Relaxed crystal structures

ThNiH3 (Pm-3m), relaxed in r2SCAN:
{"group": "Pm-3m", "cell": {"a": 3.642}, "sites": [["Th", "1a", 0, 0, 0], ["Ni", "1b", 0.5, 0.5, 0.5], ["H", "3c", 0, 0.5, 0.5]]}

ThCoH3 (Pm-3m), relaxed in r2SCAN:
{"group": "Pm-3m", "cell": {"a": 3.638}, "sites": [["Th", "1a", 0, 0, 0], ["Co", "1b", 0.5, 0.5, 0.5], ["H", "3c", 0, 0.5, 0.5]]}

LiThH4 (P4/mmm), relaxed in r2SCAN:
{"group": "P4/mmm", "cell": {"a": 3.699, "c": 5.181}, "sites": [["Th", "1a", 0, 0, 0], ["Li", "1d", 0.5, 0.5, 0.5], ["H", "4i", 0, 0.5, 0.2617]]}

CaThH4 (P4/mmm), relaxed in r2SCAN:
{"group": "P4/mmm", "cell": {"a": 3.813, "c": 5.483}, "sites": [["Th", "1a", 0, 0, 0], ["Ca", "1d", 0.5, 0.5, 0.5], ["H", "4i", 0, 0.5, 0.2486]]}

ThNiH4 (F-43m), relaxed in r2SCAN:
{"group": "F-43m", "cell": {"a": 6.168}, "sites": [["Th", "4b", 0.5, 0.5, 0.5], ["Ni", "4a", 0, 0, 0], ["H", "16e", 0.1416, 0.1416, 0.1416]]}

NaThH4 (P4/mmm), relaxed in r2SCAN:
{"group": "P4/mmm", "cell": {"a": 3.795, "c": 5.585}, "sites": [["Th", "1a", 0, 0, 0], ["Na", "1d", 0.5, 0.5, 0.5], ["H", "4i", 0, 0.5, 0.2357]]}

ThBe2H2 (P6/mmm), relaxed in r2SCAN:
{"group": "P6/mmm", "cell": {"a": 4.135, "c": 3.722}, "sites": [["Th", "1a", 0, 0, 0], ["Be", "2d", "1/3", "2/3", 0.5], ["H", "2c", "1/3", "2/3", 0]]}

ThBe2H2 (P-3m1), relaxed in r2SCAN:
{"group": "P-3m1", "cell": {"a": 4.056, "c": 3.987}, "sites": [["Th", "1a", 0, 0, 0], ["Be", "2d", "1/3", "2/3", 0.4734], ["H", "2d", "1/3", "2/3", 0.0994]]}

ThBe2H3 (P-3m1), relaxed in r2SCAN:
{"group": "P-3m1", "cell": {"a": 3.969, "c": 4.327}, "sites": [["Th", "1a", 0, 0, 0], ["Be", "2d", "1/3", "2/3", 0.4814], ["H", "2d", "1/3", "2/3", 0.1406], ["H", "1b", 0, 0, 0.5]]}

ThBeBH (P3m1), relaxed in r2SCAN:
{"group": "P3m1", "cell": {"a": 3.807, "c": 3.981}, "sites": [["Th", "1a", 0, 0, 0], ["Be", "1b", "1/3", "2/3", 0.496], ["B", "1c", "2/3", "1/3", 0.5351], ["H", "1b", "1/3", "2/3", 0.115]]}

ThBe2H2 (Pmna), relaxed in r2SCAN:
{"group": "Pmna", "cell": {"a": 4.104, "b": 3.895, "c": 7.043}, "sites": [["Th", "2a", 0, 0, 0], ["Be", "4h", 0, 0.4811, 0.3343], ["H", "4h", 0, 0.0863, 0.3364]]}

ThBe2H2 (P-3m1), relaxed in r2SCAN:
{"group": "P-3m1", "cell": {"a": 3.819, "c": 9.175}, "sites": [["Th", "2d", "1/3", "2/3", 0.1784], ["H", "2d", "1/3", "2/3", 0.9132], ["H", "2c", 0, 0, 0.2363], ["Be", "2c", 0, 0, 0.3953], ["Be", "2d", "1/3", "2/3", 0.5323]]}
